Relaxed structures: Pm-3m BaZrO3(110) on I-42m Cu2ZnGeS4(110)

3 cells of BaZrO3(110) on 2 of Cu2ZnGeS4(110), with [1-11] along [1-10]; the film is strained by +3.0% and +2.4% in the plane and −1.6% along its normal. The learned potential PET-MAD placed the film on the substrate, for up to three pairs of terminations. DFT then relaxed up to 6 Å on each side of the interface, with the rest of the substrate held and the rest of the film rigid, and the same atoms of each slab alone.

The interface (21 Ba, 24 Cu, 12 Ge, 63 O, 48 S, 12 Zn and 21 Zr atoms), relaxed in r2SCAN+rVV10:
201
Lattice="4.2816 6.0871 0 -8.6539 6.0871 0 0 0 57.6" pbc="T T F"
S -7.702 5.562 7.298
S -1.234 5.562 7.298
Cu -0.775 3.652 8.03
Cu -2.962 9.739 8.03
S -4.364 5.486 9.135
S 2.104 5.486 9.135
Ge -2.177 6.004 9.189
Ge -4.363 12.091 9.189
S -0.021 2.22 9.388
S -2.207 8.307 9.388
Zn -4.537 3.352 9.793
Zn 1.931 3.352 9.793
S -7.574 5.361 11.112
S -1.106 5.361 11.112
Cu -5.37 5.988 11.102
Cu 1.097 5.988 11.102
Cu -1.104 3.1 11.214
Cu -3.29 9.187 11.214
S -5.399 8.328 11.279
S 1.069 8.328 11.279
Zn 0 0 13.055
S 0.002 2.342 13.055
Ge -4.327 3.043 13.055
Ge 2.141 3.044 13.055
S -4.389 5.294 13.055
S 2.079 5.294 13.055
Zn -2.186 6.087 13.055
S -2.184 8.429 13.055
S -3.226 2.269 14.859
Cu -1.093 3.043 14.915
Cu -5.42 6.087 14.915
Cu 1.048 6.087 14.915
S -5.413 8.357 14.859
Cu -3.279 9.131 14.915
S -7.553 5.313 14.971
S -1.086 5.313 14.971
Ge 0 0 16.776
S -0.062 2.25 16.776
Zn -4.327 3.044 16.776
Zn 2.141 3.044 16.776
S -4.325 5.385 16.776
S 2.143 5.385 16.776
Ge -2.186 6.087 16.776
S -2.248 8.337 16.776
Cu -1.093 3.043 18.636
S -7.553 5.313 18.58
S -1.086 5.313 18.58
Cu -5.42 6.087 18.636
Cu 1.048 6.087 18.636
Cu -3.279 9.131 18.636
S -3.226 2.269 18.692
S -5.413 8.357 18.692
Zn 0 0 20.497
S 0.002 2.342 20.497
Ge -4.327 3.044 20.497
Ge 2.141 3.044 20.497
S -4.389 5.294 20.497
S 2.079 5.294 20.497
Zn -2.186 6.087 20.497
S -2.184 8.429 20.497
S -3.226 2.269 22.301
S -5.413 8.357 22.301
Cu -1.093 3.043 22.357
S -7.553 5.313 22.413
S -1.086 5.313 22.413
Cu -5.42 6.087 22.357
Cu 1.048 6.087 22.357
Cu -3.279 9.131 22.357
Zn 2.132 3.039 24.192
S -4.303 5.371 24.179
S 2.132 5.371 24.171
Ge 4.269 6.086 24.189
Zn -0.074 9.129 24.191
S -0.08 2.26 24.256
Ge -2.162 6.067 24.283
S -2.266 8.332 24.266
Cu 0.894 6.098 25.937
S -7.503 5.284 25.969
Cu -5.396 6.102 26.006
S -5.353 8.35 26.05
S 1.056 8.348 26.064
Cu -1.078 3.055 26.154
S -1.198 5.345 26.192
Cu -3.178 9.062 26.245
Zn -0.085 0.304 27.514
S 2.202 5.26 27.622
Ge -6.461 9.09 27.841
S -4.424 5.259 27.865
Ge -0.023 9.093 27.886
S 0.026 2.481 28.078
S -2.151 8.503 28.206
Zn -2.347 6.182 28.443
Cu -5.855 6.03 29.274
Cu 1.549 6.414 29.296
S -2.933 2.482 29.572
S -5.509 8.256 29.621
O -2.263 5.836 30.328
O -6.923 5.367 30.691
O 1.603 5.333 30.87
Ba -0.498 3.999 31.53
O -0.372 1.127 31.847
Ba -4.77 4.078 31.797
Zr -6.914 7.015 31.846
Ba -4.791 10.337 31.782
Zr -2.584 7.005 31.907
Zr 1.624 7.025 31.948
O -4.683 6.974 32.048
O -0.424 7.25 32.111
O -2.613 8.869 33.002
O -2.505 2.746 33.115
O 1.761 2.743 33.07
O -2.506 5.649 33.319
O -6.944 5.776 33.427
O 1.808 5.809 33.521
Ba -0.392 1.026 34.74
Zr -2.555 4.03 34.712
Zr 1.729 4.049 34.696
O -4.726 4.075 34.682
Ba -4.777 7.083 34.747
O -4.743 10.124 34.735
Zr -2.621 10.14 34.702
O -0.399 4.066 34.757
Ba -0.423 7.041 34.799
O -2.558 2.536 36.171
O 1.754 2.536 36.171
O -6.885 5.579 36.171
O -2.573 5.579 36.171
O 1.738 5.579 36.171
O -2.588 8.623 36.171
O -0.395 1.014 37.631
Ba -4.722 4.058 37.631
Ba -0.41 4.058 37.631
Zr -6.893 7.101 37.631
O -4.737 7.101 37.631
Zr -2.581 7.101 37.631
O -0.425 7.101 37.631
Zr 1.731 7.101 37.631
Ba -4.752 10.145 37.631
O -2.558 2.536 39.09
O 1.754 2.536 39.09
O -6.885 5.579 39.09
O -2.573 5.579 39.09
O 1.738 5.579 39.09
O -2.588 8.623 39.09
Ba -0.395 1.014 40.549
O -4.722 4.058 40.549
Zr -2.566 4.058 40.549
O -0.41 4.058 40.549
Zr 1.746 4.058 40.549
Ba -4.737 7.101 40.549
Ba -0.425 7.101 40.549
O -4.752 10.145 40.549
Zr -2.596 10.145 40.549
O -2.558 2.536 42.009
O 1.754 2.536 42.009
O -6.885 5.579 42.009
O -2.573 5.579 42.009
O 1.738 5.579 42.009
O -2.588 8.623 42.009
O -0.395 1.014 43.468
Ba -4.722 4.058 43.468
Ba -0.41 4.058 43.468
Zr -6.893 7.101 43.468
O -4.737 7.101 43.468
Zr -2.581 7.101 43.468
O -0.425 7.101 43.468
Zr 1.731 7.101 43.468
Ba -4.752 10.145 43.468
O -2.558 2.536 44.928
O 1.754 2.536 44.928
O -6.885 5.579 44.928
O -2.573 5.579 44.928
O 1.738 5.579 44.928
O -2.588 8.623 44.928
Ba -0.395 0.998 46.348
Ba -4.737 7.085 46.348
Ba -0.426 7.085 46.348
Zr -2.57 4.024 46.406
Zr 1.742 4.024 46.406
O -4.723 4.07 46.4
O -0.411 4.07 46.4
Zr -2.6 10.112 46.406
O -4.753 10.157 46.4
O -6.885 5.812 47.612
O -2.574 5.812 47.612
O 1.738 5.812 47.612
O -2.562 2.779 48.05
O 1.75 2.779 48.05
O -2.592 8.866 48.05
Zr -6.894 6.886 49.245
Zr -2.582 6.886 49.245
Zr 1.73 6.886 49.245
O -0.396 1.146 49.293
O -4.738 7.233 49.293
O -0.426 7.233 49.293
Ba -4.729 4.049 49.372
Ba -0.417 4.049 49.372
Ba -4.76 10.136 49.372
O -6.888 5.311 50.332
O -2.576 5.311 50.332
O 1.736 5.311 50.332

The strained slab of Pm-3m BaZrO3(110) alone (21 Ba, 63 O and 21 Zr atoms), relaxed in r2SCAN+rVV10:
105
Lattice="4.2816 6.0871 0 -8.6539 6.0871 0 0 0 33.6" pbc="T T F"
O -6.887 5.329 7.021
O -2.575 5.329 7.021
O 1.737 5.329 7.02
Ba -4.723 4.055 7.976
Ba -0.411 4.056 7.976
Ba -4.753 10.143 7.976
O -0.394 1.139 8.079
Zr -6.887 6.894 8.117
Zr -2.575 6.893 8.117
Zr 1.737 6.894 8.117
O -4.736 7.227 8.079
O -0.425 7.227 8.078
O -2.56 2.784 9.3
O 1.751 2.784 9.3
O -2.591 8.871 9.3
O -6.883 5.81 9.745
O -2.572 5.81 9.745
O 1.739 5.81 9.744
Zr -2.564 4.025 10.95
Zr 1.748 4.025 10.95
Zr -2.594 10.112 10.95
Ba -0.39 0.995 11.005
O -4.72 4.067 10.954
O -0.409 4.067 10.954
Ba -4.731 7.083 11.005
Ba -0.42 7.082 11.005
O -4.751 10.154 10.953
O -2.556 2.535 12.423
O 1.756 2.535 12.423
O -6.883 5.578 12.423
O -2.571 5.578 12.423
O 1.741 5.578 12.423
O -2.586 8.622 12.423
O -0.393 1.013 13.882
Ba -4.72 4.056 13.882
Ba -0.408 4.056 13.882
Zr -6.891 7.1 13.882
O -4.735 7.1 13.882
Zr -2.579 7.1 13.882
O -0.423 7.1 13.882
Zr 1.733 7.1 13.882
Ba -4.75 10.143 13.882
O -2.556 2.535 15.342
O 1.756 2.535 15.342
O -6.883 5.578 15.342
O -2.571 5.578 15.342
O 1.741 5.578 15.342
O -2.586 8.622 15.342
Ba -0.393 1.013 16.801
O -4.72 4.056 16.801
Zr -2.564 4.056 16.801
O -0.408 4.056 16.801
Zr 1.748 4.056 16.801
Ba -4.735 7.1 16.801
Ba -0.423 7.1 16.801
O -4.75 10.143 16.801
Zr -2.594 10.143 16.801
O -2.556 2.535 18.26
O 1.756 2.535 18.26
O -6.883 5.578 18.26
O -2.571 5.578 18.26
O 1.741 5.578 18.26
O -2.586 8.622 18.26
O -0.393 1.013 19.72
Ba -4.72 4.056 19.72
Ba -0.408 4.056 19.72
Zr -6.891 7.1 19.72
O -4.735 7.1 19.72
Zr -2.579 7.1 19.72
O -0.423 7.1 19.72
Zr 1.733 7.1 19.72
Ba -4.75 10.143 19.72
O -2.556 2.535 21.179
O 1.756 2.535 21.179
O -6.883 5.578 21.179
O -2.571 5.578 21.179
O 1.741 5.578 21.179
O -2.586 8.622 21.179
Ba -0.393 0.997 22.599
Ba -4.735 7.084 22.599
Ba -0.423 7.084 22.599
Zr -2.568 4.023 22.657
Zr 1.744 4.023 22.657
O -4.72 4.069 22.651
O -0.409 4.069 22.651
Zr -2.598 10.111 22.657
O -4.751 10.156 22.651
O -6.883 5.811 23.863
O -2.571 5.811 23.863
O 1.74 5.811 23.863
O -2.56 2.778 24.301
O 1.752 2.778 24.301
O -2.59 8.865 24.301
O -0.394 1.145 25.544
Zr -6.892 6.885 25.497
Zr -2.58 6.885 25.497
Zr 1.732 6.885 25.497
O -4.736 7.232 25.544
O -0.424 7.232 25.544
Ba -4.727 4.048 25.623
Ba -0.415 4.048 25.623
Ba -4.757 10.135 25.623
O -6.886 5.31 26.584
O -2.574 5.31 26.584
O 1.738 5.31 26.584
